Relaxed structures from a DFT study of interstitial H in amorphous InGaZnO4 of low density (5.24 g/cm³)

They can include metastable forms and reference structures, such as a clean host or a free molecule. Learned potentials proposed many of the starting structures, and made any amorphous part.

A periodic cell (Ga24HIn24O96Zn24, charge +1), relaxed in r2SCAN:
169
Lattice="13.3354 0 0 0 13.3354 0 0 0 13.3354" pbc="T T T"
Ga 11.073 1.195 0.096
O 4.593 3.395 0.17
O 9.315 1.769 0.347
O 6.48 9.119 0.275
In 12.873 9.724 0.255
O 6.651 0.513 0.626
Ga 8.87 3.528 0.604
Zn 7.304 7.406 0.58
O 4.263 11.162 0.551
Ga 5.627 4.839 0.661
In 0.952 6.684 0.684
Zn 5.111 12.782 0.67
Zn 13.273 3.356 0.903
O 10.925 9.942 0.899
Ga 2.088 1.045 1.125
O 1.763 2.843 1.131
O 7.073 3.755 1.182
Zn 5.511 2.082 1.294
O 8.832 12.382 1.531
O 11.617 0.185 1.587
O 3.82 0.651 1.623
O 0.086 8.27 1.654
In 5.45 9.889 1.797
In 10.752 11.646 1.995
O 12.047 2.831 2.229
O 9.514 4.215 2.214
O 7.668 6.648 2.349
O 4.898 5.254 2.411
O 3.806 8.689 2.401
O 13.079 10.857 2.427
O 0.934 0.403 2.485
O 1.727 5.846 2.569
In 7.441 13.326 2.692
Ga 12.578 1.18 2.809
Zn 7.752 4.782 2.871
O 5.861 11.828 2.924
H 4.656 4.502 3.022
In 3.557 6.717 3.044
O 5.897 1.374 3.248
Ga 11.029 4.101 3.19
Ga 0.955 12.01 3.218
O 12.23 5.533 3.318
Ga 13.253 9.144 3.263
O 6.768 9.205 3.338
O 2.737 11.531 3.256
In 4.25 13.076 3.634
Ga 3.045 9.758 3.736
Ga 0.639 5.05 3.808
Ga 7.555 7.639 3.883
O 10.413 11.329 4.008
O 1.486 8.966 4.218
O 0.779 3.284 4.311
O 4.205 3.481 4.351
O 7.081 3.952 4.475
O 12.023 8.588 4.458
O 12.147 1.051 4.555
Ga 5.802 2.658 4.621
O 8.157 0.182 4.731
In 6.478 10.603 4.803
O 10.893 3.589 4.906
Zn 12.069 6.7 4.897
O 9.019 8.194 4.9
Zn 10.419 9.571 4.877
O 2.98 0.591 5.009
O 4.361 9.894 4.978
O 0.425 11.973 4.994
In 2.562 2.608 5.135
O 3.457 6.959 5.078
O 6.555 6.713 5.213
Ga 9.496 12.323 5.246
Zn 12.536 2.765 5.465
O 0.606 5.906 5.492
Zn 1.719 7.586 5.662
O 5.531 12.307 5.753
Ga 12.493 13.077 5.758
Ga 7.223 5.09 5.923
O 8.263 11.109 5.862
O 9.002 5.476 5.98
Zn 1.883 12.785 6.093
Ga 6.903 0.149 6.21
O 6.029 1.802 6.268
In 4.98 7.738 6.271
Ga 9.416 7.186 6.411
O 10.846 12.687 6.476
Zn 10.52 4.405 6.587
O 11.225 6.813 6.657
O 6.285 9.472 6.69
In 4.431 10.709 6.936
O 0.348 0.405 7.012
Zn 0.774 4.659 7.037
O 10.428 9.625 6.994
O 1.851 2.943 7.053
O 0.9 8.285 7.249
O 12.411 3.588 7.277
In 8.237 9.802 7.494
O 2.566 11.659 7.492
O 6.977 4.346 7.595
O 3.639 8.823 7.571
In 12.15 8.426 7.658
Zn 11.159 11.297 7.776
O 8.463 7.765 7.877
O 7.715 13.316 7.862
O 5.232 6.519 7.976
Zn 1.407 10.132 7.992
Ga 1.018 1.669 8.129
In 5.859 2.446 8.307
O 9.93 3.649 8.297
O 12.801 10.386 8.361
O 1.691 5.341 8.659
Ga 8.307 4.178 8.936
Ga 11.651 3.11 8.998
Zn 3.921 5.457 8.971
In 6.946 6.902 9.018
O 4.842 11.055 8.985
In 8.94 1.128 9.121
In 1.531 7.375 9.125
O 5.178 0.574 9.185
O 4.442 3.645 9.201
In 3.44 12.663 9.24
O 2.323 1.02 9.28
O 7.969 10.679 9.369
O 10.89 1.449 9.51
O 7.567 2.588 9.536
O 12.781 7.538 9.492
O 0.073 2.328 9.57
In 4.22 8.873 9.591
O 10.762 11.803 9.627
In 6.494 12.308 9.604
O 1.999 9.361 9.74
Zn 3.164 2.57 9.973
Zn 0.727 4.307 9.997
O 8.187 5.631 10.038
O 12.146 4.472 10.196
O 3.425 6.892 10.229
O 6.171 8.377 10.229
Zn 12.461 10.758 10.266
Ga 9.212 11.511 10.476
Zn 11.636 0.07 10.613
O 13.322 12.462 10.734
O 8.23 13.151 10.7
Ga 12.294 7.761 11.223
O 3.062 12.002 11.213
O 1.949 3.361 11.295
Zn 0.531 1.884 11.514
O 5.974 11.366 11.515
Zn 9.145 6.257 11.643
O 11.723 9.52 11.589
Zn 1.867 9.233 11.68
In 7.12 9.534 11.684
O 3.845 9.103 11.791
O 11.079 6.655 11.941
Ga 1.358 12.297 11.932
Zn 4.202 7.09 12.149
O 8.806 10.838 12.117
Ga 4.29 10.879 12.083
In 11.585 4.618 12.165
O 0.519 7.927 12.284
O 10.603 13.179 12.277
O 8.555 7.966 12.363
O 9.531 4.494 12.541
O 12.264 2.426 12.669
Zn 9.944 9.3 12.728
O 1.425 0.595 12.775
O 1.15 10.696 12.79
In 8.5 13.164 12.905
O 5.825 6.327 13.022
In 2.676 4.112 13.111
O 0.053 4.978 13.243
O 2.885 6.152 13.312

A periodic cell (Ga24HIn24O96Zn24, charge +1), relaxed in HSE06:
169
Lattice="13.3354 0 0 0 13.3354 0 0 0 13.3354" pbc="T T T"
Ga 11.059 1.199 0.103
O 4.613 3.407 0.169
O 9.308 1.794 0.337
O 6.505 9.136 0.322
In 12.876 9.727 0.262
O 4.294 11.159 0.544
O 6.639 0.522 0.615
Ga 8.869 3.549 0.606
Zn 7.308 7.409 0.605
Ga 5.617 4.858 0.688
In 0.943 6.665 0.67
Zn 5.082 12.81 0.651
Zn 13.264 3.349 0.887
O 10.93 9.965 0.881
Ga 2.072 1.042 1.115
O 1.757 2.84 1.099
O 7.074 3.78 1.188
Zn 5.561 2.106 1.283
O 8.793 12.406 1.508
O 11.577 0.176 1.595
O 3.799 0.653 1.616
O 0.09 8.259 1.625
In 5.456 9.903 1.819
In 10.692 11.648 1.968
O 12.054 2.817 2.23
O 9.523 4.221 2.211
O 4.856 5.263 2.422
O 7.664 6.658 2.381
O 3.831 8.698 2.43
O 13.109 10.836 2.407
O 0.91 0.388 2.454
O 1.727 5.88 2.578
In 7.418 13.32 2.698
Ga 12.559 1.161 2.801
Zn 7.77 4.789 2.884
O 5.842 11.844 2.942
H 4.634 4.516 3.04
In 3.548 6.74 3.076
O 5.897 1.384 3.238
Ga 11.036 4.086 3.186
Ga 13.272 9.132 3.236
O 2.738 11.536 3.242
Ga 0.955 12.002 3.199
O 12.23 5.511 3.346
O 6.764 9.224 3.368
In 4.225 13.094 3.599
Ga 3.051 9.774 3.747
Ga 0.648 5.065 3.814
Ga 7.557 7.657 3.906
O 10.379 11.316 3.97
O 1.501 8.954 4.195
O 0.802 3.308 4.323
O 4.209 3.476 4.366
O 12.03 8.584 4.412
O 7.083 3.957 4.484
O 12.176 1.047 4.552
Ga 5.808 2.658 4.626
O 8.157 0.174 4.719
In 6.461 10.617 4.823
O 10.87 3.546 4.888
Zn 12.08 6.714 4.902
O 9.032 8.178 4.913
Zn 10.436 9.56 4.863
O 2.986 0.598 4.992
O 4.347 9.934 4.998
O 0.44 11.978 4.974
In 2.571 2.611 5.144
O 3.483 6.982 5.099
O 6.572 6.71 5.231
Ga 9.5 12.316 5.227
Zn 12.543 2.773 5.446
O 0.619 5.918 5.493
Zn 1.728 7.598 5.664
Ga 12.514 13.074 5.748
O 5.555 12.292 5.806
Ga 7.226 5.085 5.937
O 8.26 11.121 5.853
O 9.002 5.475 6.061
Zn 1.9 12.773 6.084
Ga 6.916 0.15 6.215
O 6.02 1.789 6.261
In 5.01 7.723 6.3
Ga 9.44 7.189 6.433
O 10.866 12.663 6.439
Zn 10.454 4.294 6.582
O 11.247 6.867 6.658
O 6.298 9.46 6.681
O 0.362 0.386 7.007
O 1.826 2.935 7.038
Zn 0.752 4.658 7.04
O 10.445 9.643 6.984
In 4.444 10.693 6.958
O 12.38 3.576 7.274
O 0.914 8.306 7.253
In 8.254 9.819 7.466
O 2.583 11.653 7.495
O 6.975 4.276 7.571
O 3.69 8.8 7.596
In 12.165 8.446 7.67
Zn 11.159 11.308 7.782
O 7.72 0.043 7.872
O 8.495 7.803 7.889
O 5.318 6.501 7.982
Zn 1.405 10.146 8.018
Ga 1.02 1.654 8.122
In 5.864 2.42 8.303
O 9.889 3.584 8.315
O 12.8 10.39 8.376
O 1.663 5.348 8.661
Ga 8.273 4.175 8.934
Ga 11.64 3.084 8.998
Zn 3.994 5.455 8.977
In 6.989 6.973 9.04
O 4.836 11.055 8.995
In 8.921 1.167 9.148
In 1.548 7.372 9.106
O 5.181 0.56 9.193
O 4.439 3.622 9.171
In 3.447 12.66 9.241
O 2.339 1.014 9.254
O 7.966 10.736 9.303
O 10.874 1.433 9.518
O 12.805 7.551 9.485
O 0.075 2.314 9.556
O 7.535 2.6 9.573
In 4.229 8.878 9.611
O 10.751 11.786 9.638
In 6.489 12.307 9.603
O 2.017 9.339 9.74
Zn 3.163 2.565 9.968
Zn 0.714 4.297 9.986
O 8.185 5.643 10.012
O 12.132 4.431 10.204
O 3.453 6.889 10.206
O 6.188 8.415 10.244
Zn 12.446 10.763 10.278
Ga 9.185 11.516 10.458
Zn 11.601 0.052 10.628
O 8.218 13.157 10.711
O 13.304 12.467 10.758
Ga 12.313 7.757 11.215
O 3.057 11.993 11.207
O 1.948 3.354 11.292
Zn 0.526 1.881 11.512
O 5.971 11.353 11.507
Zn 9.141 6.263 11.628
O 11.745 9.505 11.603
Zn 1.866 9.22 11.68
In 7.11 9.533 11.736
O 3.847 9.099 11.797
O 11.075 6.655 11.886
Ga 1.355 12.289 11.928
Zn 4.183 7.07 12.147
O 8.804 10.8 12.075
Ga 4.289 10.876 12.079
In 11.566 4.63 12.154
O 0.532 7.902 12.272
O 10.568 13.189 12.293
O 8.546 7.954 12.384
O 9.53 4.509 12.548
O 12.257 2.409 12.67
Zn 9.954 9.293 12.709
O 1.438 0.585 12.764
O 1.138 10.688 12.776
In 8.481 13.215 12.898
O 5.807 6.341 13.049
In 2.701 4.079 13.095
O 13.308 4.995 13.275
O 2.848 6.109 13.271

A periodic cell (Ga24HIn24O96Zn24, charge +1), relaxed in r2SCAN:
169
Lattice="13.3354 0 0 0 13.3354 0 0 0 13.3354" pbc="T T T"
Ga 11.041 1.267 0.137
O 6.191 8.947 0.147
In 12.822 9.797 0.266
O 9.289 1.873 0.404
O 4.527 3.394 0.433
O 6.625 0.575 0.476
In 1.102 6.652 0.511
Zn 7.378 7.359 0.543
O 4.4 11.312 0.497
Ga 5.547 4.951 0.594
O 3.124 6.914 0.634
Ga 8.93 3.662 0.68
O 10.837 9.962 0.815
Zn 4.966 13.056 0.843
Zn 0.064 3.389 0.941
Zn 5.998 2.313 1.091
O 7.135 3.979 1.072
Ga 1.981 0.891 1.31
O 1.759 2.699 1.414
O 8.708 12.378 1.434
O 0.052 8.181 1.468
O 11.464 0.219 1.636
In 5.599 10.092 1.738
In 10.616 11.647 1.928
O 3.654 0.546 1.964
In 3.35 3.771 2.18
O 12.042 2.895 2.255
O 4.895 5.292 2.32
O 7.745 6.761 2.322
O 9.447 4.282 2.356
O 12.916 10.751 2.373
O 4.054 8.895 2.453
In 7.464 0.144 2.633
O 0.716 0.333 2.593
O 1.936 5.404 2.639
In 3.626 6.864 2.762
Ga 12.428 1.214 2.855
Zn 7.582 4.909 2.924
O 5.869 12.005 2.894
O 6.223 1.747 2.991
O 2.439 11.439 3.014
Ga 13.199 8.995 3.115
Ga 11.032 4.163 3.214
O 6.965 9.443 3.222
Ga 0.705 11.927 3.245
O 12.324 5.506 3.354
Ga 2.963 9.768 3.625
Ga 7.61 7.808 3.81
In 4.027 12.685 3.801
Ga 0.682 4.913 3.894
O 1.46 8.827 4.019
O 10.38 11.394 3.973
O 3.93 3.131 4.115
O 12 8.506 4.357
Ga 5.73 2.753 4.457
O 0.731 3.162 4.487
O 11.912 1.081 4.584
O 6.801 4.212 4.551
O 8.195 0.321 4.666
In 6.506 10.772 4.717
O 3.497 7.177 4.849
Zn 10.512 9.63 4.825
O 4.178 10.534 4.78
Zn 12.109 6.641 4.934
O 9.033 8.322 4.899
O 10.899 3.747 4.987
O 6.548 6.893 5.03
O 0.202 11.897 5.024
O 2.826 0.344 5.118
Ga 9.494 12.425 5.201
In 2.471 2.333 5.311
O 0.666 5.841 5.532
Zn 12.419 2.739 5.558
Zn 1.751 7.566 5.574
O 5.567 12.413 5.75
Ga 12.368 13.12 5.767
O 8.205 11.321 5.865
Ga 6.892 0.313 6.08
O 5.833 1.852 6.077
Ga 6.937 5.282 6.087
O 8.766 5.596 6.065
In 5.021 7.776 6.135
Zn 1.664 12.616 6.192
Ga 9.43 7.247 6.36
Zn 9.96 4.196 6.51
O 6.266 9.555 6.473
O 10.743 12.752 6.53
O 11.211 6.865 6.62
O 10.467 9.72 6.898
In 4.441 10.786 6.874
O 0.245 0.403 7.007
Zn 0.805 4.564 7.049
O 1.973 2.903 7.203
O 0.919 8.283 7.155
In 8.245 9.879 7.331
O 12.647 3.14 7.45
O 3.762 8.845 7.419
O 7.15 4.025 7.514
O 5.696 6.246 7.51
O 2.524 11.584 7.517
In 12.153 8.468 7.589
O 7.519 0.422 7.826
O 8.54 7.906 7.848
Zn 11.159 11.341 7.785
Zn 1.391 10.074 7.979
Ga 0.773 1.745 8.144
In 5.995 2.31 8.235
O 9.906 3.562 8.298
O 12.804 10.405 8.34
O 1.477 5.246 8.711
Zn 4.216 5.409 8.782
In 7.047 7.006 8.946
O 4.795 11.091 8.937
O 4.521 3.601 8.972
Ga 8.27 4.141 9.005
In 1.528 7.291 9.027
Ga 11.617 3.047 9.074
O 7.955 10.9 9.113
O 5.077 0.594 9.212
O 2.179 0.986 9.19
In 8.919 1.203 9.17
In 3.343 12.674 9.216
O 12.766 7.568 9.384
In 4.197 8.932 9.522
O 10.87 1.392 9.551
Zn 3.147 2.545 9.58
O 3.541 6.915 9.61
In 6.427 12.361 9.566
O 7.555 2.618 9.749
O 2.023 9.307 9.684
O 10.786 11.763 9.661
O 0.014 2.254 9.789
O 8.225 5.684 9.97
O 6.213 8.486 10.042
Zn 0.635 4.245 10.075
O 12.045 4.462 10.218
Zn 12.49 10.723 10.251
Ga 9.159 11.516 10.374
Zn 11.631 0.035 10.668
O 8.204 13.154 10.672
O 13.302 12.415 10.829
Ga 12.392 7.698 11.149
O 2.023 3.234 11.193
O 3.046 12.04 11.212
O 6.021 11.331 11.426
Zn 0.573 1.802 11.635
Zn 9.173 6.261 11.604
Zn 1.894 9.162 11.633
In 7.099 9.493 11.645
O 11.864 9.458 11.612
O 3.884 9.19 11.726
H 2.552 3.612 11.91
O 11.094 6.706 11.896
O 0.74 7.628 11.97
O 8.821 10.703 11.95
Ga 1.363 12.241 11.993
Ga 4.331 10.98 12.051
In 11.61 4.661 12.215
O 8.529 7.952 12.342
O 10.548 13.259 12.308
O 9.575 4.566 12.581
Zn 10.003 9.236 12.589
O 12.306 2.445 12.765
O 1.183 10.594 12.784
In 8.458 13.294 12.845
O 1.385 0.501 12.921
O 5.937 6.344 12.896
Zn 4.537 7.731 12.92
O 0.003 5.013 13.318

A periodic cell (Ga24HIn24O96Zn24, charge +1), relaxed in r2SCAN:
169
Lattice="13.3354 0 0 0 13.3354 0 0 0 13.3354" pbc="T T T"
Ga 11.073 1.239 0.149
O 6.208 8.909 0.173
In 12.911 9.653 0.273
O 9.315 1.83 0.384
O 4.513 3.347 0.509
O 4.378 11.24 0.53
O 6.668 0.525 0.587
In 1.097 6.62 0.607
O 3.133 6.859 0.643
Zn 7.412 7.33 0.562
Ga 8.89 3.602 0.666
Ga 5.566 4.883 0.657
Zn 5.008 12.961 0.744
Zn 0.042 3.403 0.912
O 10.947 9.93 0.88
Ga 2.008 0.939 1.218
Zn 5.888 2.202 1.235
O 7.098 3.831 1.168
O 1.746 2.733 1.395
O 8.797 12.358 1.485
O 11.56 0.206 1.637
O 0.109 8.142 1.62
O 3.702 0.58 1.799
In 5.625 10.043 1.776
In 10.728 11.639 1.953
O 12.06 2.866 2.24
In 3.316 3.798 2.221
O 9.44 4.242 2.318
O 7.769 6.696 2.336
O 4.883 5.275 2.361
O 4.03 8.89 2.431
O 13.123 10.774 2.397
O 0.841 0.328 2.572
O 1.879 5.424 2.622
In 7.476 0.034 2.678
Ga 12.537 1.203 2.847
In 3.621 6.864 2.783
O 5.891 11.908 2.942
Zn 7.613 4.85 2.951
O 5.973 1.466 3.178
Ga 11.006 4.113 3.201
Ga 13.316 9.061 3.21
O 7.029 9.382 3.245
Ga 0.917 11.941 3.271
O 12.257 5.495 3.36
O 2.716 11.543 3.371
Ga 3.12 9.783 3.746
In 4.242 13.076 3.745
Ga 7.675 7.745 3.824
Ga 0.626 4.936 3.885
O 10.415 11.366 3.989
O 1.575 8.892 4.111
O 3.911 3.148 4.165
O 0.682 3.177 4.449
O 12.094 8.564 4.432
O 12.025 1.039 4.575
Ga 5.702 2.72 4.55
O 6.827 4.143 4.577
O 8.204 0.289 4.687
Zn 10.538 9.605 4.849
In 6.537 10.647 4.789
O 10.774 3.641 4.931
Zn 12.095 6.683 4.91
O 3.506 6.991 4.883
O 9.122 8.223 4.902
O 4.444 9.891 4.998
O 0.327 11.899 5.029
O 2.916 0.469 5.139
O 6.614 6.858 5.069
Ga 9.531 12.407 5.215
In 2.401 2.421 5.353
Zn 12.362 2.733 5.521
O 0.624 5.863 5.512
Zn 1.788 7.528 5.585
O 5.524 12.331 5.702
Ga 12.453 13.076 5.764
O 8.226 11.332 5.913
Ga 6.895 0.211 6.113
O 5.825 1.757 6.129
Ga 6.967 5.248 6.12
In 5.026 7.822 6.072
Zn 1.802 12.626 6.143
O 8.799 5.53 6.304
Ga 9.457 7.207 6.423
O 10.814 12.74 6.514
Zn 10.185 4.208 6.624
O 11.255 6.853 6.64
O 6.4 9.515 6.653
O 10.519 9.741 6.912
O 0.311 0.342 7.04
In 4.511 10.708 6.962
Zn 0.573 4.609 7.07
O 1.744 2.904 7.214
O 0.956 8.292 7.156
O 12.254 3.481 7.327
In 8.346 9.91 7.424
O 7 3.999 7.545
O 5.716 6.302 7.526
O 3.803 8.774 7.514
O 2.595 11.587 7.518
In 12.193 8.465 7.606
Zn 11.223 11.358 7.801
O 7.531 0.306 7.857
O 8.678 7.933 7.937
Zn 1.436 10.082 7.999
Ga 0.895 1.585 8.223
In 5.919 2.262 8.26
O 9.752 3.427 8.364
O 12.851 10.403 8.361
O 1.39 5.265 8.671
Zn 4.321 5.43 8.746
O 4.444 3.586 8.945
In 7.094 7.071 8.916
Ga 11.544 3.02 9.048
Ga 8.15 4.129 9.01
In 1.582 7.288 8.982
O 4.835 11.053 9.011
In 8.89 1.251 9.17
O 5.1 0.546 9.256
O 2.252 0.984 9.332
O 7.983 10.826 9.252
In 3.39 12.636 9.261
O 12.823 7.58 9.426
O 10.866 1.336 9.534
In 4.23 8.85 9.587
In 6.471 12.335 9.621
O 13.32 2.274 9.663
Zn 3.117 2.623 9.746
O 3.534 6.838 9.681
O 2.05 9.287 9.711
O 10.806 11.731 9.675
O 7.449 2.59 9.767
Zn 0.534 4.289 10.016
O 8.167 5.674 9.975
O 6.233 8.44 10.135
O 11.961 4.401 10.234
Zn 12.51 10.716 10.274
Ga 9.203 11.531 10.448
Zn 11.627 0.009 10.669
O 8.237 13.166 10.707
O 0.001 12.438 10.776
O 1.899 3.291 11.21
Ga 12.357 7.724 11.166
O 3.064 12.015 11.248
O 6.026 11.334 11.503
Zn 0.494 1.805 11.57
Zn 9.137 6.272 11.587
Zn 1.898 9.162 11.648
O 11.814 9.48 11.615
In 7.134 9.508 11.685
O 3.885 9.134 11.768
O 11.065 6.689 11.863
H 2.346 3.696 11.965
Ga 1.361 12.249 11.982
O 8.828 10.777 12.062
Ga 4.327 10.922 12.077
In 11.554 4.658 12.226
O 0.602 7.807 12.2
O 10.601 13.207 12.336
O 8.565 7.982 12.377
O 9.514 4.571 12.597
O 12.293 2.442 12.74
Zn 10.02 9.288 12.663
O 1.187 10.617 12.785
O 1.371 0.539 12.859
In 8.504 13.228 12.887
O 5.976 6.277 12.964
Zn 4.567 7.67 12.955
O 13.316 5.027 13.289

A periodic cell (Ga24HIn24O96Zn24, charge +1), relaxed in HSE06:
169
Lattice="13.3354 0 0 0 13.3354 0 0 0 13.3354" pbc="T T T"
O 13.292 5.021 0.016
Ga 11.06 1.265 0.152
O 6.2 8.913 0.195
In 12.877 9.82 0.327
O 9.311 1.888 0.406
O 6.617 0.583 0.533
O 4.5 3.376 0.529
In 1.093 6.64 0.499
O 4.409 11.258 0.503
Zn 7.393 7.322 0.585
Ga 8.904 3.657 0.717
Ga 5.537 4.916 0.678
O 3.099 6.879 0.686
Zn 4.97 13.001 0.751
O 10.902 10.009 0.865
Zn 0.05 3.401 0.972
Zn 5.925 2.27 1.216
O 7.109 3.909 1.168
Ga 1.991 0.918 1.272
O 8.692 12.421 1.431
O 1.744 2.705 1.461
O 0.076 8.161 1.476
O 11.498 0.192 1.627
In 5.603 10.059 1.775
O 3.674 0.546 1.864
In 10.564 11.682 1.925
In 3.315 3.791 2.249
O 12.066 2.842 2.298
O 9.445 4.232 2.392
O 4.856 5.293 2.375
O 7.786 6.73 2.363
O 13.161 10.723 2.386
O 4.053 8.873 2.452
O 0.783 0.277 2.569
In 7.421 0.072 2.678
O 1.9 5.381 2.694
In 3.58 6.855 2.814
Ga 12.487 1.151 2.851
O 5.855 11.944 2.938
Zn 7.608 4.892 2.981
O 6.042 1.568 3.128
Ga 13.324 8.986 3.13
O 7.017 9.436 3.237
Ga 11.018 4.078 3.258
Ga 0.888 11.907 3.296
O 12.276 5.438 3.426
O 2.677 11.492 3.374
Ga 3.103 9.741 3.749
Ga 7.657 7.799 3.828
In 4.177 12.995 3.769
Ga 0.651 4.897 3.946
O 1.574 8.789 4.033
O 10.374 11.38 3.955
O 3.919 3.137 4.176
O 12.079 8.525 4.335
Ga 5.713 2.742 4.539
O 11.974 1.01 4.57
O 0.721 3.166 4.578
O 6.797 4.19 4.599
O 8.195 0.296 4.665
Zn 10.568 9.61 4.814
In 6.511 10.67 4.787
Zn 12.118 6.677 4.932
O 3.506 7.015 4.908
O 9.093 8.292 4.904
O 10.808 3.6 5.003
O 6.57 6.916 5.044
O 4.411 9.929 5.003
O 0.302 11.879 5.043
O 2.89 0.448 5.134
Ga 9.516 12.412 5.205
In 2.467 2.403 5.411
Zn 12.378 2.675 5.579
O 0.636 5.842 5.56
Zn 1.78 7.521 5.611
O 5.513 12.349 5.695
Ga 12.436 13.067 5.762
O 8.197 11.36 5.896
Ga 6.887 0.229 6.09
O 5.832 1.78 6.114
Ga 6.923 5.31 6.122
In 5.022 7.851 6.075
O 8.757 5.612 6.151
Zn 1.768 12.643 6.184
Ga 9.465 7.253 6.396
Zn 9.854 4.109 6.499
O 10.801 12.717 6.504
O 11.248 6.913 6.627
O 6.387 9.547 6.63
O 10.517 9.752 6.891
O 0.301 0.398 6.986
In 4.5 10.719 6.97
Zn 0.717 4.566 7.086
O 0.954 8.288 7.18
O 1.952 2.93 7.299
In 8.335 9.923 7.378
O 12.61 3.095 7.468
O 7.128 3.999 7.513
O 5.765 6.295 7.512
O 3.837 8.786 7.519
O 2.589 11.575 7.515
In 12.192 8.487 7.612
O 7.532 0.39 7.821
Zn 11.199 11.355 7.822
O 8.655 7.952 7.905
Zn 1.433 10.075 8.018
Ga 0.753 1.712 8.173
In 5.99 2.269 8.248
O 9.853 3.504 8.306
O 12.839 10.41 8.375
O 1.345 5.271 8.737
Zn 4.348 5.429 8.75
O 4.529 3.592 8.922
In 7.12 7.072 8.921
Ga 8.232 4.13 9.009
In 1.541 7.282 9.046
O 4.798 11.069 9.011
Ga 11.568 2.995 9.077
O 7.988 10.927 9.146
O 5.122 0.542 9.223
O 2.199 0.976 9.185
In 8.88 1.186 9.186
In 3.372 12.678 9.238
O 12.778 7.608 9.408
O 10.832 1.337 9.535
Zn 3.078 2.62 9.495
O 3.536 6.842 9.635
In 4.226 8.842 9.584
In 6.432 12.309 9.631
O 2.057 9.274 9.709
O 10.791 11.725 9.701
O 13.315 2.208 9.8
O 7.53 2.602 9.759
O 8.21 5.682 9.957
Zn 0.548 4.242 10.083
O 6.247 8.446 10.109
O 11.962 4.382 10.255
Zn 12.496 10.703 10.292
Ga 9.169 11.512 10.435
Zn 11.617 0.013 10.681
O 8.199 13.146 10.727
O 13.298 12.405 10.864
O 1.989 3.263 11.155
Ga 12.405 7.693 11.17
O 3.071 12.024 11.227
O 6.039 11.283 11.478
Zn 0.577 1.808 11.639
Zn 9.166 6.257 11.598
Zn 1.9 9.135 11.65
O 11.907 9.441 11.684
In 7.123 9.451 11.711
H 2.527 3.664 11.845
O 3.894 9.137 11.76
O 11.098 6.684 11.869
O 0.761 7.583 11.961
O 8.846 10.634 11.965
Ga 1.383 12.235 11.989
Ga 4.335 10.924 12.055
In 11.577 4.657 12.243
O 10.529 13.274 12.326
O 8.559 7.929 12.413
O 9.556 4.586 12.643
Zn 10.045 9.222 12.65
O 12.315 2.441 12.792
O 1.207 10.591 12.783
In 8.452 0.051 12.871
O 1.412 0.507 12.898
O 5.939 6.296 12.976
Zn 4.537 7.685 12.988
